Relaxed structures from a DFT study of interstitial C at the metastable form of the coincidence interface of Al3Sc(111) with N-terminated wurtzite AlN(000-1)

They can include metastable forms and reference structures, such as a clean host or a free molecule. Learned potentials proposed many of the starting structures, and made any amorphous part.

A slab (Al133CN52Sc27, net moment 4.3 μB), relaxed in r2SCAN with the first 42 atoms held:
213
Lattice="11.5584 0 0 -5.7792 10.0099 0 0 0 37.69" pbc="T T F"
N 8.051 0.807 13.53
N -0.331 1.564 13.531
Al 9.42 2.101 13.467
N 8.975 3.933 13.534
N 4.977 0.054 13.588
N 2.796 2.352 13.649
N 5.889 3.166 13.575
N 0.543 4.616 13.584
N 3.635 5.432 13.571
N -1.694 6.969 13.589
N 1.389 7.705 13.645
N 4.478 8.525 13.577
N -3.926 9.286 13.589
N 6.724 6.248 13.651
Al 3.196 0.533 14.184
Al 6.301 1.373 14.181
Al 0.986 2.839 14.209
Al 4.128 3.683 14.192
Al 7.207 4.435 14.203
Al -1.216 5.163 14.187
Al 1.875 5.885 14.189
Al 4.902 6.737 14.185
Al -3.457 7.501 14.184
Al -0.384 8.271 14.18
Al 2.717 9.033 14.196
Al 5.828 9.775 14.185
Al -2.169 7.077 16.733
Al -3.611 9.604 16.727
Al -0.705 9.588 16.729
Al 6.504 2.029 16.802
Al 0.692 2.117 16.83
Sc 3.564 2.085 16.826
Al 5.026 4.549 16.766
Al 7.94 4.536 16.832
Al -0.761 4.61 16.803
Al 2.16 4.64 16.764
Sc 6.538 7.043 16.824
Sc 0.753 7.132 16.829
Al 3.672 7.075 16.76
Al 2.222 9.6 16.828
Al 5.111 9.616 16.797
Sc 9.395 2.08 16.916
N 2.508 0.707 5.681
C 3.611 0.449 5.966
N 4.094 3.643 6.475
N 4.965 6.732 6.549
N -3.496 7.487 6.494
N -0.329 8.19 6.521
N 6.393 1.357 6.568
N 7.18 4.412 6.578
N -1.294 5.206 6.588
N 1.872 5.901 6.568
N 2.706 9.024 6.606
N 0.885 2.903 6.681
N 5.745 9.814 6.744
Al 5.817 3.082 6.842
Al 3.704 5.401 6.849
Al -1.728 7.018 6.832
Al 8.095 0.86 6.924
Al -0.364 1.594 6.932
N 9.427 2.125 6.878
Al 2.65 2.637 6.863
Al 8.982 3.919 6.93
Al 0.449 4.658 6.903
Al 6.745 6.25 6.852
Al 1.373 7.699 6.893
Al 4.5 8.495 6.917
Al -4.158 9.124 6.867
Al -0.466 9.956 6.872
N 2.788 2.309 8.742
N 4.952 0.045 8.766
N 5.879 3.164 8.814
N 0.526 4.723 8.848
N 3.608 5.427 8.818
N 6.726 6.215 8.813
N -1.71 6.987 8.83
N 1.423 7.725 8.827
N -3.876 9.307 8.755
N 8.071 0.767 8.934
Al 9.397 2.116 8.923
N 8.937 3.959 8.918
N 4.463 8.471 8.864
N -0.37 1.603 9.066
Al 5.847 9.773 9.139
Al 6.282 1.35 9.204
Al 1.001 2.893 9.17
Al 4.09 3.626 9.218
Al -3.474 7.497 9.221
Al -0.377 8.253 9.219
Al 3.203 0.552 9.282
Al 7.159 4.449 9.308
Al -1.25 5.224 9.27
Al 1.863 5.954 9.317
Al 4.946 6.698 9.264
Al 2.727 8.992 9.331
N 5.867 9.735 11.139
N 3.186 0.559 11.202
N 6.258 1.347 11.16
N 1.037 2.892 11.155
N 4.08 3.634 11.175
N 7.162 4.456 11.219
N -1.228 5.205 11.198
N 1.859 5.95 11.229
N 4.96 6.709 11.204
N -3.482 7.494 11.187
N -0.364 8.27 11.186
N 2.716 8.99 11.235
Al -0.323 1.57 11.35
N 9.392 2.114 11.439
Al 8.023 0.789 11.548
Al 5.854 3.142 11.648
Al 8.956 3.966 11.57
Al -1.7 6.988 11.641
Al 4.515 8.511 11.644
Al -3.938 9.283 11.649
Al 4.967 0.051 11.651
Al 2.767 2.361 11.671
Al 0.538 4.644 11.654
Al 3.637 5.425 11.651
Al 6.73 6.242 11.675
Al 1.389 7.723 11.688
Sc 0.756 0.441 19.228
Al 3.627 0.398 19.17
Sc 6.516 0.378 19.222
Al 9.42 0.394 19.204
Al -0.712 2.944 19.206
Al 2.158 2.945 19.174
Al 5.07 2.906 19.156
Al 7.925 2.908 19.206
Sc -2.197 5.431 19.224
Al 0.716 5.418 19.154
Sc 3.619 5.42 19.229
Al 6.492 5.392 19.174
Al -3.596 7.937 19.171
Al -0.732 7.923 19.171
Al 2.206 7.92 19.174
Al 5.072 7.934 19.153
Al -0.704 1.249 21.568
Al 5.065 1.242 21.563
Al 7.951 1.24 21.565
Al 2.179 1.252 21.568
Sc 6.502 3.746 21.554
Al -2.165 3.76 21.567
Sc 0.731 3.761 21.553
Al 3.618 3.755 21.567
Al 5.065 6.248 21.565
Al -3.609 6.255 21.561
Al -0.719 6.258 21.555
Al 2.182 6.253 21.561
Sc 3.631 8.749 21.552
Al -5.039 8.761 21.562
Sc -2.158 8.755 21.552
Al 0.732 8.753 21.56
Al 0.735 2.079 23.924
Al 6.509 2.08 23.92
Sc 9.401 2.084 23.93
Al -0.713 4.587 23.923
Al 2.178 4.588 23.922
Al 5.072 4.581 23.924
Al 7.955 4.582 23.922
Al -2.157 7.093 23.927
Sc 0.728 7.088 23.93
Al 3.628 7.08 23.914
Sc 6.519 7.085 23.936
Al -3.593 9.588 23.933
Al -0.719 9.586 23.927
Al 2.171 9.591 23.915
Al 5.075 9.589 23.923
Sc 3.625 2.081 23.95
Sc 0.734 0.41 26.295
Al 3.629 0.402 26.337
Sc 6.508 0.413 26.255
Al 9.396 0.431 26.286
Al -0.715 2.92 26.289
Al 2.176 2.916 26.303
Al 5.082 2.911 26.31
Al 7.958 2.918 26.301
Sc -2.15 5.424 26.261
Al 0.731 5.429 26.303
Sc 3.64 5.419 26.277
Al 6.526 5.418 26.313
Al -3.581 7.93 26.322
Al -0.718 7.923 26.333
Al 2.157 7.915 26.275
Al 5.08 7.921 26.281
Al 8.018 1.272 28.636
Al 9.369 3.743 28.606
Sc 0.713 3.761 28.648
Al 2.245 6.202 28.602
Sc 3.606 8.737 28.569
Al -0.702 1.234 28.671
Al 2.146 1.239 28.693
Al 5.149 1.196 28.749
Sc 6.487 3.737 28.691
Al 3.632 3.764 28.667
Al -3.575 6.246 28.68
Al 5.079 6.246 28.691
Al -0.731 6.269 28.714
Al 0.735 8.714 28.652
Al -5.048 8.773 28.717
Sc -2.18 8.779 28.808
Al 0.964 7.033 30.806
Al 9.547 2.246 30.914
Al 0.752 2.09 31.036
Sc 3.624 2.087 30.969
Al 2.275 4.604 31.003
Al 8.292 4.692 30.998
Al 3.685 7.122 31.035
Sc 6.639 7.062 31.045
Al 5.016 9.644 31.043
Sc 2.032 9.78 31.049
Al 4.961 4.712 31.091
Al -3.846 9.747 31.152

A slab (Al133CN52Sc27, net moment 2.4 μB), relaxed in r2SCAN with the first 42 atoms held:
213
Lattice="11.5584 0 0 -5.7792 10.0099 0 0 0 37.69" pbc="T T F"
N 8.051 0.807 13.53
N -0.331 1.564 13.531
Al 9.42 2.101 13.467
N 8.975 3.933 13.534
N 4.977 0.054 13.588
N 2.796 2.352 13.649
N 5.889 3.166 13.575
N 0.543 4.616 13.584
N 3.635 5.432 13.571
N -1.694 6.969 13.589
N 1.389 7.705 13.645
N 4.478 8.525 13.577
N -3.926 9.286 13.589
N 6.724 6.248 13.651
Al 3.196 0.533 14.184
Al 6.301 1.373 14.181
Al 0.986 2.839 14.209
Al 4.128 3.683 14.192
Al 7.207 4.435 14.203
Al -1.216 5.163 14.187
Al 1.875 5.885 14.189
Al 4.902 6.737 14.185
Al -3.457 7.501 14.184
Al -0.384 8.271 14.18
Al 2.717 9.033 14.196
Al 5.828 9.775 14.185
Al -2.169 7.077 16.733
Al -3.611 9.604 16.727
Al -0.705 9.588 16.729
Al 6.504 2.029 16.802
Al 0.692 2.117 16.83
Sc 3.564 2.085 16.826
Al 5.026 4.549 16.766
Al 7.94 4.536 16.832
Al -0.761 4.61 16.803
Al 2.16 4.64 16.764
Sc 6.538 7.043 16.824
Sc 0.753 7.132 16.829
Al 3.672 7.075 16.76
Al 2.222 9.6 16.828
Al 5.111 9.616 16.797
Sc 9.395 2.08 16.916
C 0.943 9.637 6.168
N -0.033 8.683 6.256
N 2.261 9.251 6.275
N 6.385 1.014 6.391
N 3.097 0.571 6.507
N 4.121 3.579 6.521
N 1.883 5.899 6.523
N 4.966 6.678 6.501
N -3.525 7.494 6.53
N 0.965 2.882 6.589
N 7.229 4.366 6.611
N -1.239 5.191 6.573
N 5.839 9.818 6.577
Al 5.937 3.114 6.828
Al 3.639 5.451 6.837
Al 6.727 6.162 6.816
Al -3.955 9.294 6.831
Al 4.75 0.112 6.937
Al -0.34 1.548 6.938
N 9.486 2.167 6.872
Al 2.738 2.301 6.876
Al 9 3.949 6.897
Al 0.516 4.717 6.857
Al -1.885 6.829 6.886
Al 1.449 7.603 6.858
Al 4.755 8.424 6.87
Al 8.204 0.944 7.005
N 5.835 3.046 8.746
N 4.946 0.036 8.826
N 2.755 2.371 8.813
N 0.55 4.632 8.828
N 3.661 5.379 8.812
N 6.743 6.223 8.818
N -1.667 7.036 8.764
N 1.398 7.742 8.771
N 4.45 8.506 8.757
N -3.928 9.27 8.844
N 8.073 0.802 8.909
N -0.299 1.595 8.944
Al 9.458 2.14 9
N 8.978 3.942 8.993
Al 7.165 4.418 9.158
Al -1.21 5.212 9.209
Al 1.879 5.922 9.2
Al 4.962 6.699 9.205
Al -3.483 7.494 9.232
Al 5.853 9.767 9.203
Al 3.153 0.551 9.251
Al 6.274 1.301 9.3
Al 1.011 2.886 9.32
Al 4.09 3.614 9.287
Al -0.355 8.271 9.292
Al 2.719 8.995 9.294
N 3.182 0.56 11.203
N 6.271 1.335 11.197
N 1.025 2.871 11.228
N 4.096 3.627 11.205
N 7.144 4.431 11.152
N -1.207 5.223 11.167
N 1.866 5.945 11.172
N 4.957 6.724 11.171
N -3.464 7.472 11.194
N -0.358 8.263 11.21
N 2.719 8.985 11.2
N 5.848 9.744 11.164
N 9.421 2.09 11.412
Al -0.298 1.549 11.546
Al 8.958 3.963 11.46
Al 8.037 0.774 11.574
Al 3.64 5.434 11.633
Al 6.73 6.218 11.63
Al -3.93 9.266 11.631
Al 4.954 0.047 11.664
Al 2.782 2.35 11.694
Al 5.872 3.145 11.669
Al 0.542 4.662 11.654
Al -1.694 6.974 11.664
Al 1.401 7.705 11.682
Al 4.509 8.5 11.658
Sc 0.757 0.44 19.227
Al 3.627 0.398 19.17
Sc 6.516 0.377 19.221
Al 9.42 0.394 19.203
Al -0.712 2.943 19.205
Al 2.159 2.944 19.174
Al 5.07 2.905 19.155
Al 7.927 2.907 19.205
Sc -2.197 5.43 19.223
Al 0.717 5.419 19.153
Sc 3.62 5.42 19.227
Al 6.494 5.391 19.174
Al -3.596 7.936 19.171
Al -0.732 7.922 19.17
Al 2.206 7.92 19.173
Al 5.074 7.932 19.153
Sc 3.632 8.748 21.549
Al -0.703 1.248 21.567
Al 5.065 1.241 21.562
Al 7.952 1.239 21.564
Al 2.18 1.252 21.567
Sc 6.503 3.745 21.553
Al -2.164 3.759 21.566
Sc 0.732 3.76 21.551
Al 3.619 3.754 21.567
Al 5.066 6.247 21.564
Al -3.608 6.254 21.56
Al -0.718 6.257 21.554
Al 2.183 6.253 21.56
Al -5.038 8.76 21.562
Sc -2.157 8.755 21.551
Al 0.733 8.752 21.559
Al 0.735 2.078 23.923
Sc 3.626 2.08 23.949
Al 6.51 2.079 23.919
Sc 9.402 2.083 23.93
Al -0.712 4.587 23.922
Al 2.178 4.587 23.92
Al 5.073 4.58 23.924
Al 7.956 4.581 23.921
Al -2.157 7.092 23.926
Sc 0.729 7.088 23.929
Al 3.629 7.079 23.913
Sc 6.52 7.084 23.935
Al -3.592 9.587 23.932
Al -0.718 9.585 23.925
Al 2.172 9.59 23.914
Al 5.076 9.588 23.921
Sc 0.735 0.409 26.294
Al 3.63 0.402 26.336
Sc 6.508 0.413 26.254
Al 9.397 0.43 26.285
Al -0.714 2.919 26.288
Al 2.177 2.915 26.302
Al 5.083 2.91 26.309
Al 7.958 2.917 26.3
Sc -2.149 5.424 26.26
Al 0.731 5.429 26.302
Sc 3.641 5.418 26.276
Al 6.527 5.417 26.312
Al -3.581 7.929 26.321
Al -0.717 7.922 26.332
Al 2.158 7.914 26.274
Al 5.081 7.92 26.28
Al 8.019 1.271 28.635
Al 9.37 3.742 28.604
Sc 0.714 3.76 28.647
Al 2.245 6.202 28.601
Sc 3.606 8.737 28.568
Al -0.701 1.233 28.67
Al 2.146 1.238 28.692
Al 5.15 1.196 28.748
Sc 6.488 3.736 28.69
Al 3.633 3.763 28.666
Al -3.575 6.245 28.678
Al 5.08 6.245 28.69
Al -0.73 6.268 28.713
Al 0.736 8.714 28.652
Al -5.047 8.773 28.716
Sc -2.179 8.778 28.807
Al 0.965 7.032 30.805
Al 9.548 2.245 30.913
Al 0.753 2.089 31.035
Sc 3.624 2.086 30.968
Al 2.275 4.603 31.002
Al 8.296 4.692 30.996
Al 3.686 7.121 31.033
Sc 6.64 7.061 31.044
Al 5.017 9.643 31.042
Sc 2.033 9.779 31.049
Al 4.961 4.712 31.089
Al -3.845 9.746 31.151

A slab (Al133N52Sc27, net moment 6.4 μB), relaxed in r2SCAN with the first 42 atoms held:
212
Lattice="11.5584 0 0 -5.7792 10.0099 0 0 0 37.69" pbc="T T F"
N 8.051 0.807 13.53
N -0.331 1.564 13.531
Al 9.42 2.101 13.467
N 8.975 3.933 13.534
N 4.977 0.054 13.588
N 2.796 2.352 13.649
N 5.889 3.166 13.575
N 0.543 4.616 13.584
N 3.635 5.432 13.571
N -1.694 6.969 13.589
N 1.389 7.705 13.645
N 4.478 8.525 13.577
N -3.926 9.286 13.589
N 6.724 6.248 13.651
Al 3.196 0.533 14.184
Al 6.301 1.373 14.181
Al 0.986 2.839 14.209
Al 4.128 3.683 14.192
Al 7.207 4.435 14.203
Al -1.216 5.163 14.187
Al 1.875 5.885 14.189
Al 4.902 6.737 14.185
Al -3.457 7.501 14.184
Al -0.384 8.271 14.18
Al 2.717 9.033 14.196
Al 5.828 9.775 14.185
Al -2.169 7.077 16.733
Al -3.611 9.604 16.727
Al -0.705 9.588 16.729
Al 6.504 2.029 16.802
Al 0.692 2.117 16.83
Sc 3.564 2.085 16.826
Al 5.026 4.549 16.766
Al 7.94 4.536 16.832
Al -0.761 4.61 16.803
Al 2.16 4.64 16.764
Sc 6.538 7.043 16.824
Sc 0.753 7.132 16.829
Al 3.672 7.075 16.76
Al 2.222 9.6 16.828
Al 5.111 9.616 16.797
Sc 9.395 2.08 16.916
N 3.198 0.552 6.519
N 4.098 3.636 6.541
N 1.857 5.941 6.502
N 4.97 6.717 6.535
N -3.478 7.491 6.543
N -0.365 8.258 6.543
N 6.306 1.325 6.571
N 0.975 2.866 6.558
N 7.214 4.402 6.593
N -1.254 5.169 6.61
N 2.748 9.029 6.556
N 5.865 9.805 6.553
Al 4.957 0.098 6.844
N 9.416 2.1 6.815
Al 0.517 4.715 6.844
Al -3.93 9.343 6.836
Al 8.041 0.843 6.877
Al -0.367 1.538 6.873
Al 2.773 2.296 6.858
Al 5.93 3.108 6.852
Al 8.973 3.924 6.86
Al 3.576 5.447 6.854
Al 6.764 6.147 6.865
Al -1.688 6.921 6.878
Al 1.429 7.68 6.853
Al 4.574 8.559 6.859
N 4.967 0.012 8.815
Al 9.428 2.096 8.833
N 2.763 2.372 8.796
N 5.825 3.132 8.818
N 0.558 4.631 8.815
N 3.67 5.428 8.8
N 6.738 6.259 8.8
N -1.704 7.01 8.816
N 1.391 7.748 8.795
N 4.488 8.484 8.799
N -3.904 9.256 8.811
N 8.078 0.767 8.891
N -0.308 1.591 8.888
N 8.963 3.905 8.966
Al 3.195 0.545 9.207
Al 6.281 1.324 9.192
Al 7.168 4.427 9.185
Al -1.227 5.181 9.177
Al 1.865 5.937 9.204
Al 5.87 9.77 9.185
Al 1.004 2.874 9.296
Al 4.085 3.638 9.292
Al 4.97 6.719 9.29
Al -3.473 7.499 9.297
Al -0.369 8.266 9.295
Al 2.729 8.996 9.291
N 3.188 0.56 11.181
N 6.274 1.343 11.157
N 1.019 2.864 11.209
N 4.079 3.64 11.209
N 7.157 4.453 11.163
N -1.21 5.208 11.154
N 1.865 5.945 11.17
N 4.965 6.72 11.207
N -3.472 7.48 11.22
N -0.359 8.258 11.218
N 2.726 8.983 11.204
N 5.861 9.754 11.15
Al 8.035 0.783 11.548
Al -0.31 1.554 11.547
N 9.421 2.087 11.457
Al 8.966 3.946 11.463
Al 4.967 0.056 11.642
Al 5.871 3.144 11.638
Al 0.537 4.655 11.645
Al -3.923 9.283 11.643
Al 2.778 2.347 11.683
Al 3.631 5.434 11.653
Al 6.737 6.219 11.68
Al -1.688 6.964 11.658
Al 1.402 7.711 11.679
Al 4.512 8.514 11.658
Sc 0.757 0.44 19.227
Al 3.628 0.398 19.17
Sc 6.516 0.377 19.221
Al 9.421 0.394 19.203
Al -0.712 2.944 19.205
Al 2.159 2.945 19.174
Al 5.071 2.906 19.155
Al 7.927 2.907 19.206
Sc -2.197 5.43 19.223
Al 0.717 5.419 19.153
Sc 3.62 5.42 19.227
Al 6.494 5.392 19.174
Al -3.596 7.936 19.171
Al -0.731 7.923 19.171
Al 2.206 7.92 19.173
Al 5.074 7.933 19.153
Al -0.702 1.249 21.567
Al 5.065 1.241 21.562
Al 7.952 1.239 21.564
Al 2.18 1.252 21.567
Sc 6.503 3.745 21.553
Al -2.163 3.759 21.566
Sc 0.733 3.76 21.551
Al 3.619 3.755 21.567
Al 5.066 6.247 21.564
Al -3.608 6.254 21.56
Al -0.718 6.258 21.554
Al 2.183 6.253 21.56
Sc 3.632 8.748 21.55
Al -5.038 8.76 21.562
Sc -2.157 8.755 21.551
Al 0.733 8.753 21.559
Al 0.736 2.078 23.924
Sc 3.626 2.08 23.949
Al 6.511 2.079 23.919
Sc 9.403 2.083 23.93
Al -0.712 4.587 23.922
Al 2.179 4.587 23.921
Al 5.074 4.581 23.924
Al 7.956 4.582 23.921
Al -2.156 7.093 23.927
Sc 0.729 7.088 23.93
Al 3.629 7.08 23.913
Sc 6.52 7.085 23.936
Al -3.592 9.587 23.933
Al -0.718 9.586 23.926
Al 2.172 9.59 23.915
Al 5.077 9.589 23.922
Sc 0.735 0.41 26.294
Al 3.63 0.402 26.336
Sc 6.509 0.413 26.254
Al 9.398 0.43 26.285
Al -0.714 2.92 26.288
Al 2.178 2.916 26.302
Al 5.083 2.91 26.309
Al 7.959 2.917 26.3
Sc -2.148 5.424 26.26
Al 0.732 5.429 26.302
Sc 3.641 5.418 26.276
Al 6.527 5.417 26.312
Al -3.58 7.929 26.321
Al -0.717 7.922 26.332
Al 2.158 7.915 26.274
Al 5.082 7.92 26.281
Al 8.019 1.271 28.635
Al 9.37 3.742 28.604
Sc 0.715 3.761 28.647
Al 2.246 6.202 28.601
Sc 3.607 8.737 28.569
Al -0.7 1.233 28.67
Al 2.147 1.239 28.692
Al 5.151 1.196 28.748
Sc 6.489 3.736 28.69
Al 3.633 3.763 28.666
Al -3.574 6.245 28.679
Al 5.08 6.245 28.691
Al -0.73 6.269 28.713
Al 0.736 8.714 28.652
Al -5.046 8.773 28.716
Sc -2.179 8.778 28.807
Al 0.965 7.032 30.805
Al 9.549 2.245 30.913
Al 0.754 2.09 31.035
Sc 3.625 2.086 30.968
Al 2.276 4.604 31.002
Al 8.296 4.692 30.996
Al 3.686 7.121 31.034
Sc 6.641 7.061 31.044
Al 5.017 9.643 31.042
Sc 2.034 9.778 31.049
Al 4.962 4.712 31.09
Al -3.845 9.746 31.151

A slab (Al133CN52Sc27, net moment 0.4 μB), relaxed in r2SCAN with the first 42 atoms held:
213
Lattice="11.5584 0 0 -5.7792 10.0099 0 0 0 37.69" pbc="T T F"
N 8.051 0.807 13.53
N -0.331 1.564 13.531
Al 9.42 2.101 13.467
N 8.975 3.933 13.534
N 4.977 0.054 13.588
N 2.796 2.352 13.649
N 5.889 3.166 13.575
N 0.543 4.616 13.584
N 3.635 5.432 13.571
N -1.694 6.969 13.589
N 1.389 7.705 13.645
N 4.478 8.525 13.577
N -3.926 9.286 13.589
N 6.724 6.248 13.651
Al 3.196 0.533 14.184
Al 6.301 1.373 14.181
Al 0.986 2.839 14.209
Al 4.128 3.683 14.192
Al 7.207 4.435 14.203
Al -1.216 5.163 14.187
Al 1.875 5.885 14.189
Al 4.902 6.737 14.185
Al -3.457 7.501 14.184
Al -0.384 8.271 14.18
Al 2.717 9.033 14.196
Al 5.828 9.775 14.185
Al -2.169 7.077 16.733
Al -3.611 9.604 16.727
Al -0.705 9.588 16.729
Al 6.504 2.029 16.802
Al 0.692 2.117 16.83
Sc 3.564 2.085 16.826
Al 5.026 4.549 16.766
Al 7.94 4.536 16.832
Al -0.761 4.61 16.803
Al 2.16 4.64 16.764
Sc 6.538 7.043 16.824
Sc 0.753 7.132 16.829
Al 3.672 7.075 16.76
Al 2.222 9.6 16.828
Al 5.111 9.616 16.797
Sc 9.395 2.08 16.916
C -2.935 5.671 6.168
N 7.631 4.723 6.274
N -3.273 6.994 6.258
N -1.565 5.27 6.39
N 3.222 0.599 6.529
N 4.048 3.664 6.499
N 1.788 5.945 6.521
N 4.916 6.724 6.524
N -0.304 8.336 6.507
N 6.332 1.338 6.576
N 0.915 2.861 6.608
N 2.762 9.029 6.592
N 5.864 9.781 6.576
Al 4.997 0.071 6.831
Al 2.721 2.397 6.814
Al 0.477 4.605 6.827
Al 3.651 5.426 6.837
Al 8.039 0.817 6.939
Al -0.331 1.535 6.899
N 9.441 2.008 6.872
Al 5.665 2.973 6.87
Al 6.608 6.248 6.858
Al -1.529 7.135 6.938
Al 1.373 7.782 6.879
Al 4.577 8.498 6.858
Al -3.952 9.518 6.885
Al 9.023 3.729 7.003
N 0.469 4.727 8.746
N 4.962 0.061 8.844
N 2.766 2.351 8.817
N 5.89 3.197 8.755
N 3.575 5.443 8.811
N 6.754 6.223 8.771
N -1.693 7.002 8.827
N 1.425 7.732 8.815
N 4.485 8.512 8.83
N -3.882 9.229 8.764
N 8.059 0.757 8.945
N 8.965 3.913 8.907
N -0.327 1.558 8.992
Al 9.432 2.045 9.001
Al 3.201 0.563 9.233
Al 6.28 1.353 9.204
Al 0.992 2.891 9.159
Al 4.069 3.656 9.204
Al 4.937 6.715 9.199
Al 5.869 9.746 9.207
Al 7.179 4.452 9.294
Al -1.261 5.22 9.301
Al 1.833 5.954 9.29
Al -3.469 7.475 9.293
Al -0.351 8.298 9.252
Al 2.742 8.986 9.321
N 3.173 0.557 11.194
N 6.264 1.368 11.164
N 1.014 2.903 11.152
N 4.092 3.647 11.168
N 7.169 4.458 11.2
N -1.23 5.206 11.199
N 1.841 5.941 11.208
N 4.963 6.713 11.172
N -3.476 7.481 11.211
N -0.358 8.269 11.204
N 2.722 8.983 11.229
N 5.877 9.738 11.165
N 9.408 2.104 11.411
Al 8.02 0.782 11.545
Al -0.297 1.565 11.46
Al 4.96 0.065 11.63
Al 2.768 2.365 11.632
Al 8.957 3.96 11.578
Al 3.635 5.431 11.633
Al 4.517 8.503 11.649
Al 5.854 3.151 11.657
Al 0.535 4.645 11.675
Al 6.72 6.237 11.685
Al -1.688 6.991 11.665
Al 1.393 7.719 11.691
Al -3.922 9.284 11.664
Sc 0.757 0.441 19.227
Al 3.627 0.398 19.17
Sc 6.515 0.378 19.221
Al 9.42 0.395 19.203
Al -0.712 2.944 19.205
Al 2.159 2.945 19.174
Al 5.07 2.906 19.155
Al 7.926 2.907 19.205
Sc -2.197 5.431 19.222
Al 0.717 5.42 19.154
Sc 3.619 5.42 19.227
Al 6.493 5.392 19.173
Al -3.596 7.937 19.17
Al -0.731 7.923 19.171
Al 2.206 7.921 19.173
Al 5.073 7.933 19.153
Sc 3.632 8.749 21.55
Al -0.703 1.249 21.567
Al 5.065 1.242 21.562
Al 7.952 1.24 21.564
Al 2.18 1.252 21.567
Sc 6.502 3.746 21.552
Al -2.164 3.76 21.566
Sc 0.732 3.761 21.551
Al 3.619 3.755 21.566
Al 5.065 6.248 21.564
Al -3.609 6.255 21.56
Al -0.718 6.258 21.554
Al 2.182 6.253 21.56
Al -5.038 8.761 21.562
Sc -2.158 8.756 21.551
Al 0.733 8.753 21.559
Al 0.735 2.079 23.923
Sc 3.625 2.081 23.949
Al 6.51 2.08 23.919
Sc 9.402 2.084 23.93
Al -0.712 4.588 23.922
Al 2.178 4.588 23.92
Al 5.073 4.581 23.923
Al 7.956 4.582 23.921
Al -2.157 7.093 23.926
Sc 0.728 7.089 23.929
Al 3.629 7.08 23.913
Sc 6.519 7.085 23.935
Al -3.592 9.588 23.932
Al -0.719 9.586 23.925
Al 2.172 9.591 23.914
Al 5.076 9.589 23.921
Sc 0.735 0.41 26.294
Al 3.629 0.403 26.336
Sc 6.508 0.414 26.254
Al 9.397 0.431 26.285
Al -0.715 2.92 26.288
Al 2.177 2.916 26.302
Al 5.083 2.911 26.309
Al 7.958 2.918 26.3
Sc -2.149 5.424 26.26
Al 0.731 5.43 26.301
Sc 3.64 5.419 26.276
Al 6.526 5.418 26.312
Al -3.581 7.93 26.321
Al -0.718 7.923 26.332
Al 2.158 7.915 26.274
Al 5.081 7.921 26.28
Al 8.018 1.272 28.634
Al 9.369 3.744 28.605
Sc 0.714 3.762 28.647
Al 2.245 6.203 28.601
Sc 3.606 8.738 28.568
Al -0.701 1.234 28.67
Al 2.146 1.239 28.692
Al 5.15 1.196 28.748
Sc 6.488 3.737 28.689
Al 3.632 3.764 28.666
Al -3.575 6.246 28.68
Al 5.079 6.246 28.69
Al -0.73 6.269 28.713
Al 0.735 8.714 28.651
Al -5.047 8.774 28.716
Sc -2.18 8.779 28.807
Al 0.965 7.032 30.805
Al 9.547 2.246 30.913
Al 0.753 2.091 31.035
Sc 3.624 2.087 30.968
Al 2.275 4.604 31.003
Al 8.29 4.691 30.998
Al 3.686 7.122 31.033
Sc 6.64 7.063 31.044
Al 5.016 9.645 31.041
Sc 2.033 9.78 31.048
Al 4.961 4.712 31.089
Al -3.846 9.747 31.151
